Relaxed surfaces of La13Nd6O28 (P-3m1)

Miller indices refer to the conventional cell with roughly a = 3.9 Å, c = 58.7 Å. A slab's termination, or an adsorbate's site, needn't be the most stable one. Unless it was free, the lattice is the bulk crystal's, which may come from another functional.

A (0001) slab (13 La, 6 Nd and 28 O atoms), relaxed in r2SCAN with the first 39 atoms held:
47
Lattice="3.8755 0 0 -1.9378 3.3563 0 0 0 72.2722" pbc="T T F"
O 0 2.238 12.132
O 1.938 1.119 13.925
La 0 2.238 14.611
O 0 0 16.15
La 1.938 1.119 17.689
O 0 2.238 18.374
O 1.938 1.119 20.17
La 0 2.238 20.855
O 0 0 22.394
La 1.938 1.119 23.933
O 0 2.238 24.619
O 1.938 1.119 26.412
La 0 2.238 27.099
O 0 0 28.62
Nd 1.938 1.119 30.14
O 0 2.238 30.724
O 0 0 32.57
Nd 0 2.238 33.223
O 1.938 1.119 34.711
La 0 0 36.236
O 0 2.238 36.921
O 0 0 38.716
La 0 2.238 39.403
O 1.938 1.119 40.931
Nd 0 0 42.422
O 0 2.238 43.06
O 0 0 44.823
La 0 2.238 45.52
O 1.938 1.119 47.13
La 0 0 48.511
O 0 2.238 49.893
La 1.938 1.119 51.503
O 0 0 52.199
O 1.938 1.119 53.962
Nd 0 0 54.6
O 0 2.238 56.092
La 1.938 1.119 57.62
O 0 0 58.306
O 1.938 1.119 60.101
O 1.938 1.119 7.795
Nd 0 2.238 8.416
O 0 0 9.927
La 1.938 1.119 11.445
La 0 0 60.787
O 0 2.238 62.306
Nd 1.938 1.119 63.817
O 0 0 64.438

A (0001) slab (26 La, 12 Nd and 56 O atoms), relaxed in r2SCAN:
94
Lattice="3.8755 0 0 0 6.7126 0 0 0 74.1181" pbc="T T F"
La 0 1.106 7.723
O 1.938 0.26 8.545
O 0 2.249 9.609
La 1.938 1.209 10.821
La 0 4.42 10.788
O 1.938 3.484 11.509
O 0 6.636 11.458
O 1.938 1.148 13.295
O 0 4.457 13.257
Nd 1.938 3.386 13.946
Nd 0 6.697 13.872
O 0 2.27 15.424
O 1.938 5.584 15.372
La 1.938 1.133 16.919
La 0 4.481 16.943
O 0 0.009 17.605
O 1.938 3.367 17.62
O 1.938 1.129 19.399
O 0 4.484 19.416
La 0 0.014 20.092
La 1.938 3.362 20.102
O 0 2.236 21.611
O 1.938 5.613 21.619
Nd 1.938 1.123 23.11
Nd 0 4.486 23.108
O 1.938 3.365 23.744
O 0 0.007 23.769
O 1.938 1.128 25.609
O 0 4.478 25.604
Nd 0 2.243 26.197
Nd 1.938 5.601 26.191
O 0 0.003 27.711
O 1.938 3.364 27.713
La 1.938 1.122 29.234
La 0 4.479 29.233
O 0 2.241 29.919
O 1.938 5.598 29.921
O 1.938 1.122 31.713
O 0 4.478 31.713
La 0 2.241 32.399
La 1.938 5.597 32.399
O 0 0.002 33.938
O 1.938 3.358 33.938
La 1.938 1.119 35.476
La 0 4.476 35.476
O 0 2.238 36.161
O 1.938 5.594 36.161
O 1.938 1.118 37.957
O 0 4.475 37.957
La 0 2.237 38.642
La 1.938 5.593 38.642
O 1.938 3.355 40.181
O 0 6.711 40.181
La 1.938 1.116 41.719
La 0 4.472 41.719
O 0 2.234 42.405
O 1.938 5.591 42.405
O 1.938 1.116 44.199
O 0 4.471 44.197
La 0 2.234 44.884
La 1.938 5.59 44.885
O 1.938 3.354 46.408
O 0 6.705 46.405
Nd 1.938 1.113 47.921
Nd 0 4.468 47.927
O 0 2.228 48.509
O 1.938 5.591 48.514
O 1.938 3.349 50.35
O 0 6.704 50.374
Nd 0 2.233 51.008
Nd 1.938 5.583 51.01
O 1.938 1.121 52.507
O 0 4.456 52.499
La 1.938 3.343 54.026
La 0 6.707 54.016
O 0 2.227 54.719
O 1.938 5.585 54.702
O 1.938 3.347 56.513
O 0 6.702 56.498
La 0 2.224 57.199
La 1.938 5.588 57.176
O 1.938 1.086 58.694
O 0 4.485 58.746
Nd 1.938 3.372 60.246
Nd 0 6.683 60.172
O 0 2.209 60.823
O 1.938 5.611 60.861
O 0 6.585 62.609
O 1.938 3.433 62.66
La 0 2.147 63.297
La 1.938 5.649 63.33
O 1.938 1.107 64.51
O 0 3.096 65.573
La 1.938 2.25 66.395

A (10-11) slab (52 La, 24 Nd and 112 O atoms), relaxed in r2SCAN with the first 72 atoms held:
188
Lattice="3.8755 0 0 1.9378 58.5744 0 0 0 28.795" pbc="T T F"
La 3.876 45.742 12.019
La 3.876 8.581 12.127
O 1.938 27.846 12.112
O 3.876 48.219 12.161
O 3.876 11.058 12.269
La 1.938 30.323 12.254
Nd 3.876 51.918 12.373
Nd 3.876 14.75 12.481
O 1.938 34.08 12.47
O 3.876 54.315 12.511
O 3.876 17.245 12.624
La 1.938 36.557 12.612
La 3.876 57.997 12.722
La 3.876 20.864 12.832
O 1.938 40.176 12.82
O 1.938 3.105 12.933
O 3.876 23.34 12.974
Nd 1.938 42.67 12.963
Nd 1.938 5.502 13.071
La 3.876 27.097 13.19
O 1.938 46.363 13.175
O 1.938 9.202 13.283
O 3.876 29.574 13.332
La 1.938 48.84 13.317
La 1.938 11.678 13.425
La 3.876 33.331 13.548
O 1.938 52.491 13.527
O 1.938 15.338 13.636
O 3.876 35.807 13.69
La 1.938 54.947 13.668
O 3.876 0.738 13.918
O 1.938 19.282 13.862
Nd 3.876 39.528 13.903
O 1.938 25.497 14.219
O 3.876 44.092 14.165
O 3.876 6.927 14.273
O 3.876 50.301 14.522
O 3.876 13.136 14.63
O 1.938 31.731 14.576
Nd 3.876 17.7 14.892
O 1.938 37.946 14.933
O 3.876 56.49 14.877
La 1.938 2.281 15.127
O 3.876 21.422 15.105
La 3.876 23.897 15.247
O 1.938 41.89 15.159
O 1.938 4.737 15.268
La 1.938 45.55 15.37
La 1.938 8.388 15.478
O 3.876 27.654 15.463
O 1.938 48.026 15.512
O 1.938 10.866 15.62
La 3.876 30.131 15.605
Nd 1.938 51.726 15.724
Nd 1.938 14.558 15.832
O 3.876 33.888 15.821
O 1.938 54.123 15.862
O 1.938 17.053 15.975
La 3.876 36.364 15.963
La 1.938 57.805 16.073
La 1.938 20.671 16.183
O 3.876 39.983 16.171
O 3.876 2.913 16.284
O 1.938 23.148 16.325
Nd 3.876 42.478 16.314
Nd 3.876 5.31 16.422
La 1.938 26.905 16.541
O 3.876 46.17 16.526
O 3.876 9.009 16.634
O 1.938 29.382 16.683
La 3.876 48.647 16.668
La 3.876 11.486 16.776
La 1.938 3.619 7.962
O 1.938 16.822 8.042
La 1.938 8.642 8.32
O 3.876 21.981 8.383
O 1.938 31.899 8.424
O 1.938 5.768 8.479
O 3.876 26.729 8.466
O 1.938 43.53 8.504
La 1.938 45.782 8.475
O 3.876 50.72 8.453
O 3.876 13.571 8.632
Nd 3.876 17.714 8.654
La 3.876 24.467 8.69
O 1.938 48.063 8.837
La 3.876 30.898 8.935
O 1.938 38.187 8.9
O 3.876 34.529 9.032
O 1.938 54.304 8.999
Nd 1.938 14.723 9.132
Nd 1.938 51.839 9.11
O 3.876 57.222 9.059
O 3.876 3.558 9.23
O 1.938 10.651 9.192
La 1.938 21.267 9.324
La 3.876 36.926 9.265
O 3.876 8.317 9.39
La 1.938 58.191 9.45
O 1.938 23.72 9.573
O 3.876 40.737 9.595
O 3.876 46.005 9.59
Nd 3.876 42.969 9.725
La 1.938 27.31 9.787
O 1.938 29.463 9.83
La 3.876 48.86 9.758
Nd 3.876 5.965 9.917
La 3.876 11.772 9.979
La 1.938 33.802 9.98
La 3.876 54.867 9.998
O 3.876 16.037 10.198
O 3.876 52.68 10.295
O 3.876 19.224 10.398
Nd 1.938 39.807 10.427
O 1.938 36.039 10.46
O 1.938 0.975 10.935
O 3.876 25.526 11.001
O 1.938 13.412 11.149
O 1.938 7.028 11.182
O 3.876 31.68 11.208
O 1.938 44.317 11.189
O 1.938 50.556 11.234
O 1.938 21.518 11.616
La 3.876 2.548 11.695
O 1.938 57.055 11.745
Nd 1.938 17.995 11.82
O 3.876 38.118 11.812
O 3.876 4.862 11.874
O 3.876 42.161 11.932
La 1.938 24.158 11.978
La 1.938 33.07 16.817
O 3.876 15.067 16.863
O 3.876 52.366 16.921
O 3.876 19.11 16.983
Nd 1.938 39.233 16.975
O 1.938 0.174 17.051
La 3.876 54.68 17.1
O 1.938 35.71 17.179
O 1.938 6.673 17.561
O 1.938 12.912 17.606
O 3.876 25.548 17.587
O 1.938 43.816 17.646
O 1.938 50.2 17.613
O 3.876 31.702 17.794
O 1.938 56.253 17.86
O 1.938 21.189 18.335
Nd 1.938 17.421 18.368
O 3.876 38.004 18.397
O 3.876 4.548 18.5
O 3.876 41.191 18.597
La 3.876 2.361 18.797
La 1.938 23.426 18.815
La 3.876 45.456 18.816
Nd 3.876 51.263 18.878
La 3.876 8.368 19.037
O 1.938 27.765 18.965
La 1.938 29.918 19.008
Nd 3.876 14.259 19.07
O 3.876 11.223 19.205
O 3.876 16.491 19.2
O 1.938 33.508 19.222
La 3.876 57.611 19.345
O 3.876 48.911 19.405
La 3.876 20.302 19.53
La 1.938 35.961 19.471
O 1.938 46.577 19.603
O 3.876 53.67 19.565
O 0 0.007 19.736
Nd 1.938 5.39 19.685
Nd 1.938 42.505 19.663
O 1.938 2.924 19.796
O 3.876 22.7 19.763
O 1.938 19.041 19.895
La 3.876 26.33 19.86
O 1.938 9.165 19.958
La 3.876 32.761 20.105
Nd 3.876 39.514 20.142
O 3.876 43.658 20.163
O 3.876 6.508 20.342
La 1.938 11.446 20.32
O 1.938 13.698 20.291
O 3.876 30.499 20.329
O 1.938 51.461 20.316
O 1.938 25.329 20.371
O 3.876 35.247 20.412
La 1.938 48.586 20.475
O 1.938 40.407 20.753
La 1.938 53.609 20.833

A (10-15) slab (52 La, 24 Nd and 112 O atoms), relaxed in r2SCAN with the first 68 atoms held:
188
Lattice="3.8755 0 0 1.9378 60.8384 0 0 0 28.6775" pbc="T T F"
O 3.876 32.499 12.007
O 1.938 36.952 12.121
O 1.938 4.786 12.201
O 3.876 49.735 12.297
Nd 1.938 13.646 12.416
La 3.876 58.468 12.475
Nd 3.876 10.375 12.641
La 3.876 26.541 12.625
La 3.876 42.559 12.566
O 3.876 2.349 12.666
La 1.938 55.284 12.726
La 1.938 23.188 12.827
Nd 1.938 39.354 12.81
O 1.938 47.38 12.785
La 1.938 7.17 12.886
Nd 3.876 36.082 13.035
La 3.876 52.1 12.976
O 3.876 44.943 13.25
O 3.876 60.832 13.154
O 3.876 12.776 13.331
O 1.938 17.23 13.445
O 3.876 21.401 13.478
O 1.938 25.573 13.511
O 3.876 30.158 13.663
O 1.938 34.312 13.691
O 1.938 58.829 13.743
O 1.938 42.909 13.83
O 1.938 10.694 13.897
La 1.938 19.613 14.129
La 1.938 3.509 14.163
O 3.876 56.303 14.182
La 3.876 16.261 14.33
La 3.876 32.542 14.347
O 3.876 40.476 14.296
Nd 3.876 48.505 14.272
Nd 3.876 0.298 14.405
O 3.876 8.327 14.381
La 1.938 29.19 14.549
La 1.938 45.294 14.515
O 1.938 53.338 14.495
O 1.938 5.894 14.847
O 1.938 38.109 14.781
O 3.876 50.813 14.934
O 1.938 14.491 14.986
O 3.876 18.645 15.015
O 1.938 23.23 15.166
O 3.876 27.402 15.2
O 1.938 31.573 15.233
O 3.876 36.026 15.347
O 3.876 3.86 15.427
O 1.938 48.81 15.524
Nd 3.876 12.721 15.642
La 1.938 57.542 15.702
La 1.938 41.633 15.792
O 1.938 1.423 15.892
Nd 1.938 9.449 15.867
La 1.938 25.615 15.851
Nd 3.876 38.428 16.036
O 3.876 46.454 16.012
La 3.876 54.358 15.952
La 3.876 6.244 16.112
La 3.876 22.262 16.053
La 1.938 51.174 16.202
Nd 1.938 35.157 16.261
O 1.938 59.906 16.38
O 1.938 44.017 16.476
O 1.938 11.851 16.557
O 3.876 16.304 16.671
O 3.709 48.035 7.247
O 1.962 18.747 7.255
O 3.879 31.906 7.611
La 1.798 46.816 7.709
Nd 3.789 50.26 7.666
La 3.931 17.832 7.757
La 1.942 30.915 7.967
O 3.528 45.135 7.966
O 3.802 52.429 8.491
O 3.931 10.009 8.679
O 2.242 13.257 8.714
O 1.938 25.158 8.722
O 3.113 41.409 8.725
O 1.724 16.169 8.947
O 3.871 29.073 8.948
O 1.851 50.157 8.877
O 1.913 55.203 9.025
La 1.958 59.61 8.959
O 1.448 38.069 9.091
La 2.416 43.537 9.116
O 1.584 6.593 9.35
Nd 1.946 11.05 9.349
Nd 4.174 14.286 9.354
La 1.938 27.434 9.417
La 3.55 7.849 9.501
Nd 4.988 40.3 9.525
La 1.867 52.903 9.532
La 3.878 24.201 9.562
La 3.852 56.172 9.649
O 3.894 58.597 9.669
O 2.06 3.283 9.978
Nd 3.358 37.218 10.009
O 1.923 47.021 10.036
O 3.86 18.421 10.063
O 3.875 26.456 10.316
O 1.936 31.28 10.274
O 0.058 0.263 10.411
O 1.932 22.272 10.439
O 4.184 44.006 10.518
La 0.196 4.624 10.642
O 3.811 35.079 10.772
O 0.613 12.351 10.853
La 3.864 20.667 10.91
La 1.916 17.325 10.979
La 1.917 33.536 11.128
Nd 1.935 49.355 11.114
Nd 2.026 1.504 11.239
O 2.099 9.507 11.213
La 3.873 30.181 11.225
O 3.812 39.096 11.336
La 3.921 46.217 11.312
O 1.834 41.407 11.392
O 1.951 57.09 11.393
O 3.877 54.396 11.489
O 3.978 15.291 11.612
O 1.936 51.759 11.642
O 3.848 6.965 11.652
O 1.926 19.64 11.811
O 1.938 28.356 11.817
O 3.875 24.173 11.91
O 3.875 24.63 16.769
O 1.941 20.446 16.862
O 1.93 29.164 16.867
O 3.847 41.834 17.026
O 3.878 57.883 17.036
O 3.961 33.512 17.063
O 1.94 55.245 17.19
O 2.042 7.396 17.286
O 3.939 9.707 17.342
O 3.884 52.552 17.285
La 3.832 2.585 17.366
Nd 2.03 47.297 17.439
La 1.958 15.266 17.548
La 3.878 18.622 17.452
O 2.095 39.293 17.466
Nd 3.879 60.286 17.564
La 1.925 31.478 17.697
La 3.868 28.136 17.767
O 4.472 36.451 17.826
O 3.94 13.724 17.907
La 4.076 44.176 18.039
O 3.568 4.797 18.16
O 1.932 26.532 18.24
O 3.938 48.537 18.268
O 1.939 17.523 18.405
O 3.881 22.348 18.361
O 1.954 1.784 18.641
O 3.867 30.381 18.615
Nd 0.518 11.585 18.669
O 2.064 45.518 18.701
O 1.966 51.043 19.005
La 1.973 53.468 19.029
La 3.881 24.602 19.116
La 3.953 56.737 19.145
Nd 2.763 8.503 19.153
La 3.543 40.951 19.176
La 1.943 21.369 19.26
Nd 4.163 34.515 19.32
Nd 1.939 37.751 19.328
O 1.577 42.208 19.329
La 1.461 5.265 19.561
O 2.428 10.733 19.587
O 3.885 19.731 19.731
O 1.725 32.637 19.726
La 3.908 50.031 19.717
O 3.91 54.436 19.654
O 3.967 59.484 19.801
O 0.763 7.394 19.953
O 1.943 23.645 19.957
O 2.232 35.544 19.961
O 3.924 38.791 20
O 2.018 57.212 20.186
O 0.351 3.669 20.713
La 1.926 17.891 20.712
La 3.947 30.972 20.92
La 2.081 1.987 20.969
Nd 2.029 59.381 21.011
O 3.866 16.902 21.075
O 0.17 0.768 21.429
O 1.978 30.061 21.427

A (01-13) slab (52 La, 24 Nd and 112 O atoms), relaxed in r2SCAN with the first 70 atoms held:
188
Lattice="3.8755 0 0 -1.9378 59.3386 0 0 0 28.7545" pbc="T T F"
La 1.938 28.204 12.015
O 1.938 41.43 12.008
O 1.938 1.551 12.063
Nd 1.938 53.338 12.229
O 0 33.031 12.319
La 1.938 12.667 12.42
O 0 45.549 12.434
O 0 5.752 12.475
Nd 0 18.864 12.488
La 1.938 37.858 12.623
O 1.938 24.495 12.654
O 1.938 10.222 12.841
La 0 56.58 12.805
La 0 3.328 12.893
O 1.938 49.686 12.857
O 1.938 35.413 13.044
La 1.938 22.05 13.075
Nd 0 41.044 13.21
O 0 54.156 13.223
O 0 14.359 13.264
La 1.938 47.241 13.278
O 0 26.877 13.379
Nd 1.938 6.57 13.47
O 1.938 58.357 13.635
O 1.938 18.478 13.69
La 1.938 31.704 13.683
O 0 37.37 13.843
La 0 50.552 13.843
O 1.938 4.204 13.877
O 1.938 43.629 13.9
Nd 1.938 16.016 14.114
O 1.938 29.259 14.104
O 0 8.23 14.319
La 0 34.927 14.263
O 0 48.107 14.264
O 0 20.742 14.435
La 1.938 0.57 14.503
O 1.938 39.736 14.571
O 1.938 12.371 14.741
La 1.938 25.551 14.743
O 1.938 52.248 14.687
O 0 31.219 14.902
Nd 0 44.462 14.892
O 0 16.849 15.106
O 0 56.274 15.129
La 1.938 9.926 15.162
O 1.938 23.107 15.163
La 0 28.773 15.323
O 0 41.999 15.316
O 0 2.121 15.371
Nd 0 53.908 15.536
O 1.938 33.6 15.627
La 0 13.236 15.728
O 1.938 46.119 15.742
O 1.938 6.321 15.783
Nd 1.938 19.433 15.796
La 0 38.427 15.931
O 0 25.065 15.961
O 0 10.792 16.149
La 1.938 57.15 16.113
La 1.938 3.897 16.2
O 0 50.255 16.165
La 0 22.62 16.382
O 0 35.983 16.352
Nd 1.938 41.614 16.518
O 1.938 54.726 16.53
O 1.938 14.928 16.572
La 0 47.811 16.586
O 1.938 27.447 16.687
Nd 0 7.14 16.777
O 1.938 26.558 7.474
La 1.938 24.351 7.782
La 0 59.27 8.074
O 1.938 11.315 8.186
La 1.938 9.262 8.258
La 0 27.671 8.296
Nd 0 43.441 8.262
O 0 54.957 8.405
O 0 19.584 8.528
O 1.938 22.258 8.533
O 1.938 38.557 8.462
O 1.938 44.693 8.478
O 0 29.682 8.569
O 0 14.98 8.723
O 1.938 51.367 8.754
O 0 41.374 8.861
O 0 0.863 8.964
La 0 12.882 9.021
O 0 24.503 9.052
Nd 0 52.623 9.1
O 1.938 5.406 9.16
O 0 8.543 9.174
La 0 37.271 9.171
La 1.938 55.804 9.198
Nd 1.938 18.495 9.321
La 1.938 3.256 9.386
La 0 21.54 9.594
O 1.938 32.473 9.65
O 0 35.081 9.588
O 0 48.716 9.61
Nd 1.938 40.261 9.82
La 0 46.467 9.931
La 0 31.395 10.074
O 1.938 53.76 10.062
O 0 58.3 10.194
Nd 0 6.333 10.255
La 1.938 49.74 10.332
O 1.938 13.734 10.433
O 0 43.812 10.447
O 0 3.622 10.511
O 0 17.789 10.506
O 1.938 36.945 10.61
O 0 27.252 10.663
La 1.938 34.484 10.766
Nd 0 15.512 10.907
O 1.938 47.111 10.925
O 1.938 20.12 11.115
La 0 0.042 11.227
O 0 11.619 11.229
O 1.938 7.645 11.255
O 0 39.338 11.34
O 0 51.808 11.437
La 0 25.023 11.468
O 1.938 30.301 11.613
Nd 1.938 43.859 11.638
O 1.938 56.046 11.675
La 0 9.436 11.83
O 0 22.557 11.838
O 1.938 16.359 11.93
O 0 58.977 16.691
La 0 32.346 16.949
O 0 18.821 17.096
La 1.938 51.14 17.128
O 0 4.626 17.233
Nd 0 16.353 17.31
O 1.938 37.89 17.273
O 1.938 21.193 17.408
O 0 30.201 17.522
La 1.938 35.505 17.495
O 0 40.244 17.507
O 0 43.955 17.511
O 1.938 8.711 17.697
O 1.938 48.706 17.656
La 0 1.23 17.921
La 0 26.285 18.034
O 0 52.717 18.127
O 0 13.783 18.199
O 1.938 2.465 18.318
Nd 1.938 45.366 18.254
O 1.938 33.231 18.389
O 1.938 56.849 18.353
La 0 10.596 18.642
O 1.938 16.606 18.724
O 1.938 24.939 18.794
O 0 46.771 18.831
Nd 1.938 54.618 18.863
O 0 6.708 18.991
Nd 0 20.092 18.957
La 1.938 29.37 19.029
O 1.938 41.58 19.01
La 1.938 39.211 19.141
O 1.938 11.761 19.24
La 1.938 14.008 19.259
O 0 22.401 19.364
O 0 28.011 19.389
Nd 0 42.741 19.533
O 1.938 50.869 19.519
La 0 57.733 19.551
La 0 4.61 19.658
O 1.938 59.15 19.694
O 0 55.403 19.84
O 1.938 36.247 19.91
Nd 1.938 7.777 19.958
O 1.938 44.113 20.01
La 1.938 48.463 19.953
O 1.938 19.467 20.124
La 1.938 23.273 20.074
O 0 9.084 20.306
O 0 38.679 20.415
La 0 51.611 20.41
O 1.938 5.383 20.557
O 1.938 30.937 20.56
La 1.938 33.048 20.716
Nd 1.938 17.243 20.823
O 0 49.36 20.849
O 0 16.132 21.039
La 0 36.479 21.105
O 0 34.215 21.407

A (01-11) slab (52 La, 24 Nd and 112 O atoms), relaxed in r2SCAN with the first 72 atoms held:
188
Lattice="3.8755 0 0 -1.9378 58.5744 0 0 0 29.2545" pbc="T T F"
O 1.938 34.978 12.087
La 0 12.64 12.248
La 1.938 31.221 12.303
O 0 51.327 12.269
O 0 10.163 12.391
O 1.938 28.743 12.445
Nd 0 6.464 12.603
O 0 45.118 12.626
O 0 4.067 12.741
La 1.938 24.987 12.66
O 1.938 22.511 12.803
Nd 0 40.554 12.888
La 0 0.385 12.952
Nd 1.938 18.79 13.016
O 0 36.832 13.101
La 0 34.357 13.243
O 1.938 55.277 13.163
O 1.938 14.226 13.278
Nd 1.938 52.88 13.301
O 0 30.6 13.459
O 1.938 49.18 13.513
O 1.938 8.017 13.634
La 0 28.123 13.601
La 1.938 46.704 13.655
O 0 24.366 13.817
O 1.938 43.044 13.865
O 1.938 1.828 13.99
La 0 21.889 13.959
O 1.938 39.1 14.092
O 0 18.271 14.167
La 0 56.037 14.24
Nd 0 15.776 14.31
O 1.938 32.885 14.448
O 0 53.581 14.381
O 0 12.084 14.522
La 0 49.929 14.591
La 0 9.606 14.664
O 0 47.452 14.733
O 1.938 26.651 14.806
O 0 5.955 14.873
Nd 0 43.76 14.945
La 0 3.499 15.014
O 0 41.265 15.088
O 1.938 20.436 15.163
La 0 37.646 15.296
O 1.938 57.708 15.265
O 1.938 16.492 15.389
O 0 35.17 15.438
La 1.938 12.832 15.599
O 1.938 51.519 15.62
O 1.938 10.356 15.741
La 0 31.413 15.653
O 0 28.936 15.796
Nd 1.938 6.656 15.954
La 0 25.179 16.011
O 1.938 45.31 15.976
O 1.938 4.259 16.091
O 0 22.704 16.153
Nd 1.938 40.746 16.238
La 1.938 0.577 16.303
Nd 0 18.982 16.367
O 1.938 37.025 16.452
O 0 55.469 16.514
O 0 14.418 16.629
La 1.938 34.549 16.594
Nd 0 53.072 16.652
O 1.938 30.792 16.81
O 0 49.373 16.864
O 0 8.209 16.985
La 1.938 28.315 16.952
La 0 46.896 17.006
O 1.938 24.558 17.167
La 0 9.816 7.585
O 0 11.828 7.821
La 0 3.509 7.968
La 0 36.47 8.393
O 0 5.575 8.463
O 1.938 8.994 8.532
O 0 40.851 8.542
O 1.938 26.26 8.566
La 0 30.984 8.573
O 0 34.19 8.63
O 1.938 15.337 8.805
La 1.938 13.26 8.869
Nd 0 42.989 8.908
O 1.938 2.783 8.984
O 1.938 19.961 9.176
La 0 24.885 9.161
O 0 22.637 9.318
O 1.938 44.206 9.261
Nd 1.938 6.753 9.358
O 0 29.098 9.413
Nd 1.938 39.701 9.38
O 1.938 57.819 9.399
O 1.938 31.453 9.53
O 1.938 36.247 9.505
O 1.938 51.252 9.546
La 1.938 0.306 9.722
O 0 54.903 9.71
Nd 0 18.899 9.837
La 1.938 33.86 10.033
O 0 38.258 9.984
Nd 0 52.536 10.044
La 1.938 27.748 10.203
La 0 46.461 10.159
O 0 48.586 10.236
O 0 13.901 10.381
La 1.938 21.917 10.378
O 0 7.775 10.523
O 1.938 24.364 10.523
La 1.938 55.632 10.637
O 1.938 17.911 10.94
O 1.938 11.744 10.972
Nd 1.938 15.652 11.042
O 0 1.683 11.091
O 0 42.604 11.101
La 1.938 49.679 11.103
O 1.938 53.415 11.135
O 1.938 46.655 11.236
La 1.938 9.555 11.279
O 1.938 5.669 11.386
O 0 26.598 11.422
O 0 32.732 11.358
O 1.938 40.13 11.539
La 1.938 3.364 11.583
Nd 1.938 43.836 11.811
O 0 20.142 11.868
La 1.938 37.353 11.901
O 0 57.838 12.104
O 0 16.285 12.208
O 0 43.251 17.047
O 0 1.698 17.151
Nd 1.938 15.7 17.443
La 1.938 22.183 17.353
O 0 39.394 17.387
O 1.938 19.406 17.715
La 1.938 56.172 17.671
O 0 32.938 17.833
O 0 26.804 17.896
O 1.938 53.867 17.868
O 1.938 12.881 18.019
La 1.938 49.981 17.976
O 1.938 6.121 18.12
La 1.938 9.857 18.151
O 0 16.932 18.153
Nd 1.938 43.884 18.213
O 0 57.853 18.164
O 1.938 41.625 18.314
O 1.938 47.792 18.282
La 1.938 3.904 18.618
O 1.938 35.172 18.731
O 0 51.761 18.732
La 1.938 37.619 18.876
O 0 45.635 18.873
O 0 10.95 19.018
La 0 13.075 19.095
La 1.938 31.787 19.052
Nd 0 7 19.21
La 1.938 25.676 19.221
O 0 21.278 19.271
Nd 0 40.637 19.418
La 0 0.655 19.533
O 0 4.633 19.545
O 1.938 8.284 19.708
O 1.938 23.288 19.75
O 1.938 28.083 19.724
O 0 30.438 19.842
O 1.938 1.717 19.855
Nd 1.938 19.835 19.874
O 0 36.899 19.936
Nd 1.938 52.783 19.897
O 1.938 15.33 19.994
La 0 34.65 20.093
O 1.938 39.575 20.079
Nd 0 16.547 20.346
O 1.938 56.753 20.271
O 1.938 44.199 20.449
La 1.938 46.276 20.385
O 0 25.346 20.625
O 0 18.685 20.713
La 0 28.552 20.682
O 1.938 33.276 20.689
O 1.938 50.542 20.723
O 0 53.961 20.792
La 0 23.066 20.862
La 0 56.027 21.287
O 0 47.708 21.433
La 0 49.72 21.669
